Relaxed structures: Pm-3m Pd3Sn(111) on Fm-3m Cu(111)

3 cells of Pd3Sn(111) on 16 of Cu(111), with [11-2] along [10-1]; the film is strained by +3.2% and +3.2% in the plane and −2.6% along its normal. The learned potential PET-MAD placed the film on the substrate, for up to three pairs of terminations. DFT then relaxed up to 6 Å on each side of the interface, with the rest of the substrate held and the rest of the film rigid, and the same atoms of each slab alone.

The interface (96 Cu, 45 Pd and 15 Sn atoms), relaxed in r2SCAN+rVV10:
156
Lattice="10.0957 0 0 -5.0479 8.7432 0 0 0 34.56" pbc="T T F"
Cu 1.262 0.724 6.586
Cu 3.787 0.724 6.586
Cu 6.31 0.724 6.586
Cu 8.834 0.724 6.586
Cu 0.001 2.909 6.586
Cu 2.524 2.909 6.586
Cu 5.048 2.909 6.586
Cu 7.572 2.909 6.586
Cu -1.261 5.095 6.586
Cu 1.262 5.095 6.586
Cu 3.786 5.095 6.586
Cu 6.31 5.095 6.586
Cu -2.523 7.281 6.586
Cu 0.001 7.281 6.586
Cu 2.525 7.281 6.586
Cu 5.048 7.281 6.586
Cu 0 1.452 8.613
Cu 2.524 1.452 8.613
Cu 5.048 1.452 8.613
Cu 7.572 1.452 8.613
Cu -1.262 3.638 8.613
Cu 1.262 3.638 8.613
Cu 3.786 3.638 8.613
Cu 6.31 3.638 8.613
Cu -2.524 5.824 8.613
Cu 0 5.824 8.613
Cu 2.524 5.824 8.613
Cu 5.048 5.824 8.613
Cu -3.786 8.009 8.613
Cu -1.262 8.009 8.613
Cu 1.262 8.009 8.613
Cu 3.786 8.009 8.613
Cu 0.005 0.002 10.646
Cu 2.529 0.002 10.646
Cu 5.053 0.002 10.646
Cu 7.577 0.002 10.646
Cu -1.257 2.188 10.646
Cu 1.267 2.188 10.646
Cu 3.791 2.188 10.646
Cu 6.315 2.188 10.646
Cu -2.519 4.374 10.646
Cu 0.005 4.374 10.646
Cu 2.529 4.374 10.646
Cu 5.053 4.374 10.646
Cu -3.781 6.559 10.646
Cu -1.257 6.559 10.646
Cu 1.267 6.559 10.646
Cu 3.791 6.559 10.646
Cu 1.275 0.731 12.692
Cu 3.792 0.729 12.692
Cu 6.324 0.729 12.698
Cu 8.842 0.731 12.697
Cu 0.008 2.914 12.68
Cu 2.535 2.909 12.694
Cu 5.059 2.918 12.68
Cu 7.582 2.912 12.693
Cu -1.249 5.101 12.696
Cu 1.27 5.104 12.697
Cu 3.799 5.102 12.696
Cu 6.321 5.101 12.695
Cu -2.512 7.285 12.682
Cu 0.011 7.281 12.696
Cu 2.535 7.286 12.671
Cu 5.056 7.28 12.698
Cu 0.028 1.469 14.732
Cu 5.071 1.47 14.719
Cu -1.232 3.63 14.74
Cu 1.274 3.627 14.722
Cu 3.819 3.628 14.734
Cu 6.326 3.629 14.739
Cu -2.498 5.836 14.74
Cu 2.551 5.847 14.732
Cu -3.751 8.001 14.726
Cu -1.251 8.001 14.733
Cu 1.301 7.995 14.732
Cu 3.794 7.997 14.733
Cu 2.549 1.444 14.785
Cu 7.597 1.45 14.774
Cu 0.023 5.819 14.779
Cu 5.075 5.815 14.779
Cu 5.062 0.018 16.646
Cu 0.021 0.009 16.657
Cu -2.507 4.382 16.699
Cu 2.534 4.379 16.656
Cu -1.243 2.176 16.823
Cu 1.29 2.19 16.831
Cu 3.814 2.185 16.834
Cu 6.339 2.172 16.828
Cu 5.058 4.349 16.826
Cu 0.026 4.353 16.825
Cu -3.774 6.561 16.831
Cu -1.224 6.56 16.835
Cu 1.275 6.554 16.838
Cu 3.823 6.554 16.837
Cu -2.509 8.714 16.84
Cu 2.536 8.732 16.831
Pd 7.623 1.396 19.032
Pd 0.012 2.824 19.016
Pd 5.091 2.855 19.028
Pd 5.075 5.73 19.021
Pd 0.031 5.757 19.033
Pd -2.473 7.203 19.029
Pd 2.557 4.261 19.098
Pd 0.055 8.639 19.08
Pd 5.098 8.64 19.101
Sn 2.562 1.38 19.156
Sn 7.613 4.28 19.223
Sn 2.565 7.205 19.158
Pd 0.871 1.399 21.312
Sn 5.924 1.368 21.279
Pd 3.434 2.828 21.326
Pd 8.465 2.818 21.324
Sn 0.878 4.286 21.283
Pd 5.912 4.297 21.318
Pd 3.425 5.745 21.312
Pd -1.635 5.764 21.322
Pd 0.87 7.184 21.321
Sn 5.929 7.196 21.29
Pd -1.651 8.646 21.312
Pd 3.391 8.681 21.319
Pd 4.245 1.373 23.542
Sn 9.293 1.373 23.542
Pd 1.722 2.83 23.542
Pd 6.769 2.83 23.542
Pd -0.802 4.287 23.542
Sn 4.245 4.287 23.542
Pd 1.722 5.745 23.542
Pd 6.769 5.745 23.542
Sn -0.802 7.202 23.542
Pd 4.246 7.202 23.542
Pd -3.326 8.659 23.542
Pd 1.722 8.659 23.542
Sn 2.57 1.371 25.781
Pd 7.603 1.378 25.764
Pd 0.043 2.836 25.761
Pd 5.087 2.822 25.761
Pd 2.555 4.293 25.764
Sn 7.618 4.285 25.781
Pd 0.039 5.737 25.761
Pd 5.09 5.75 25.761
Pd -2.493 7.207 25.764
Sn 2.57 7.2 25.781
Pd 0.043 8.665 25.761
Pd 5.087 8.651 25.761
Pd 0.899 1.379 27.947
Pd 5.947 4.293 27.947
Pd 0.899 7.208 27.947
Sn 5.923 1.371 28.007
Pd 3.404 2.824 27.952
Pd 8.452 2.836 27.956
Sn 0.875 4.286 28.007
Pd -1.644 5.739 27.952
Pd 3.404 5.751 27.956
Sn 5.923 7.2 28.007
Pd -1.644 8.665 27.956
Pd 3.404 8.653 27.952

The strained slab of Pm-3m Pd3Sn(111) alone (45 Pd and 15 Sn atoms), relaxed in r2SCAN+rVV10:
60
Lattice="10.0957 0 0 -5.0479 8.7432 0 0 0 22.4" pbc="T T F"
Sn 2.557 1.37 6.773
Pd 7.608 1.374 6.794
Pd 0.035 2.829 6.785
Pd 5.082 2.831 6.795
Pd 2.561 4.288 6.794
Sn 7.605 4.285 6.773
Pd 0.034 5.745 6.795
Pd 5.083 5.743 6.785
Pd -2.487 7.203 6.794
Sn 2.557 7.199 6.773
Pd 0.035 8.658 6.785
Pd 5.082 8.66 6.795
Pd 0.876 1.375 8.983
Sn 5.922 1.368 8.954
Pd 3.399 2.827 8.986
Pd 8.45 2.831 8.983
Sn 0.874 4.282 8.954
Pd 5.924 4.289 8.983
Pd -1.649 5.742 8.986
Pd 3.403 5.746 8.983
Pd 0.876 7.204 8.983
Sn 5.922 7.197 8.954
Pd -1.645 8.66 8.983
Pd 3.399 8.656 8.986
Pd 4.241 1.372 11.199
Sn 9.289 1.372 11.199
Pd 1.717 2.829 11.199
Pd 6.765 2.829 11.199
Pd -0.807 4.287 11.199
Sn 4.241 4.287 11.199
Pd 1.717 5.744 11.199
Pd 6.765 5.744 11.199
Sn -0.807 7.201 11.199
Pd 4.241 7.201 11.199
Pd -3.331 8.658 11.199
Pd 1.717 8.658 11.199
Sn 2.566 1.37 13.438
Pd 7.599 1.377 13.421
Pd 0.038 2.835 13.418
Pd 5.083 2.822 13.418
Pd 2.551 4.292 13.421
Sn 7.614 4.284 13.438
Pd 0.035 5.736 13.418
Pd 5.086 5.749 13.418
Pd -2.497 7.206 13.421
Sn 2.566 7.199 13.438
Pd 0.039 8.664 13.418
Pd 5.083 8.65 13.418
Pd 0.895 1.378 15.604
Pd 3.4 2.823 15.609
Pd 8.447 2.836 15.613
Pd 5.943 4.293 15.604
Pd -1.648 5.738 15.609
Pd 3.399 5.75 15.613
Pd 0.895 7.207 15.604
Pd -1.648 8.664 15.613
Pd 3.4 8.652 15.609
Sn 5.919 1.37 15.664
Sn 0.871 4.285 15.664
Sn 5.919 7.199 15.664
